Relaxed surfaces of LiTeIn3P3GaS (Imm2)

Miller indices refer to the conventional cell with roughly a = 4.1 Å, b = 4.1 Å, c = 29.7 Å. A slab's termination, or an adsorbate's site, needn't be the most stable one. Unless it was free, the lattice is the bulk crystal's, which may come from another functional.

A (010) slab (6 Ga, 18 In, 6 Li, 18 P, 6 S and 6 Te atoms), relaxed in r2SCAN+rVV10 with the first 20 atoms held:
60
Lattice="4.125 0 0 0 29.6537 0 0 0 24.5193" pbc="T T F"
In 2.063 2.724 11.242
P 0 4.189 11.242
Ga 2.063 8.471 11.242
P 0 9.724 11.242
Li 2.063 14.827 11.242
S 0 16.087 11.242
In 2.063 20.529 11.242
P 0 22.013 11.242
In 2.063 26.075 11.242
Te 0 27.879 11.242
Li 0 0 13.278
S 2.063 1.26 13.278
In 0 5.702 13.278
P 2.063 7.186 13.278
In 0 11.248 13.278
Te 2.063 13.053 13.278
In 0 17.55 13.278
P 2.063 19.016 13.278
Ga 0 23.298 13.278
P 2.063 24.55 13.278
Te 0 27.818 6.572
P 0 4.36 6.916
P 0 9.767 6.969
Li 2.063 15.159 7.108
S 0 16.191 7.106
P 0 22.173 7.067
In 2.063 3.157 7.631
Ga 2.063 8.801 7.644
In 2.063 20.843 7.623
In 2.063 26.354 7.574
Te 2.063 13.05 9.022
Li 0 29.6 9.018
In 0 5.665 9.142
In 0 11.232 9.102
In 0 17.465 9.098
S 2.063 1.232 9.186
P 2.063 18.964 9.249
Ga 0 23.213 9.169
P 2.063 24.522 9.225
P 2.063 7.129 9.298
P 0 21.956 15.222
P 0 4.138 15.271
Ga 2.063 8.386 15.35
P 0 9.695 15.294
S 0 16.058 15.333
In 2.063 2.638 15.422
In 2.063 20.492 15.377
In 2.063 26.058 15.418
Li 2.063 14.773 15.501
Te 0 27.877 15.497
In 0 6.017 16.897
In 0 11.528 16.945
In 0 17.984 16.889
Ga 0 23.628 16.875
Li 0 0.332 17.412
S 2.063 1.364 17.413
P 2.063 7.346 17.452
P 2.063 19.187 17.604
P 2.063 24.594 17.55
Te 2.063 12.991 17.947

A (011) slab (3 Ga, 9 In, 3 Li, 9 P, 3 S and 3 Te atoms), relaxed in r2SCAN+rVV10 with the first 10 atoms held:
30
Lattice="4.125 0 0 -2.0625 14.966 0 0 0 25.7473" pbc="T T F"
Li 2.063 14.412 11.204
S 2.063 0.695 11.375
In 0 5.095 11.979
P 2.063 6.566 12.181
In 0 10.59 12.734
Te 2.063 12.377 12.979
In 2.063 1.867 13.591
P 0 3.319 13.791
Ga 2.063 7.561 14.373
P 0 8.802 14.543
Li 0 0.581 6.941
S 2.063 1.343 7.329
P 2.063 7.306 8.065
In 0 5.925 8.427
Te 2.063 12.974 8.435
In 0 11.356 9.13
In 2.063 2.372 9.487
P 0 3.83 9.771
Ga 2.063 8.042 10.304
P 0 9.321 10.523
S 2.063 0.1 15.369
Li 2.063 13.718 15.45
In 0 4.478 16.089
P 2.063 5.951 16.099
In 0 10.008 16.89
In 2.063 1.755 17.208
Te 2.063 11.765 17.385
Ga 2.063 7.375 17.974
P 0 2.857 18.083
P 0 8.23 18.773

A (1 1 10) slab (5 Ga, 15 In, 5 Li, 15 P, 5 S and 5 Te atoms), relaxed in r2SCAN+rVV10 with the first 10 atoms held:
50
Lattice="5.7961 0 0 -0.1885 20.7308 0 0 0 23.0883" pbc="T T F"
P 4.253 1.413 11.315
In 5.683 3.517 11.345
Ga 5.532 20.236 11.476
Te 4.215 5.82 11.569
S 4.177 10.015 11.618
In 5.608 12.074 11.604
P 4.14 14.135 11.592
In 5.57 16.23 11.613
P 4.102 18.304 11.614
Li 5.645 8.101 11.773
Te 4.063 9.995 6.838
P 4.227 5.4 7.062
P 3.858 18.256 7.169
P 3.991 1.647 7.345
S 4.068 14.083 7.496
In 5.176 7.69 7.602
Li 5.526 12.092 7.676
Ga 5.284 3.525 7.885
In 5.113 16.253 7.904
In 5.107 20.322 7.866
In 2.789 5.559 9.172
P 1.368 3.435 9.287
Ga 2.777 1.51 9.379
Li 2.956 10.172 9.394
Te 1.39 7.927 9.467
S 1.253 11.978 9.546
In 2.643 14.023 9.536
P 1.233 16.157 9.519
In 2.674 18.261 9.461
P 1.174 20.311 9.559
P 1.222 20.149 13.368
In 2.9 1.507 13.492
Ga 2.66 18.236 13.546
S 1.398 7.988 13.648
P 1.338 12.111 13.645
Te 1.306 3.721 13.729
P 1.27 16.292 13.666
In 2.814 10.044 13.751
In 2.751 14.213 13.761
Li 2.823 6.019 13.993
Ga 5.19 16.211 15.065
In 5.249 20.025 15.133
In 5.357 8.07 15.297
In 5.28 12.167 15.324
P 3.854 18.028 15.602
Li 5.241 3.959 15.671
S 4.281 6.055 15.869
P 4.16 14.33 15.901
P 4.063 10.098 15.984
Te 4.046 1.449 16.062
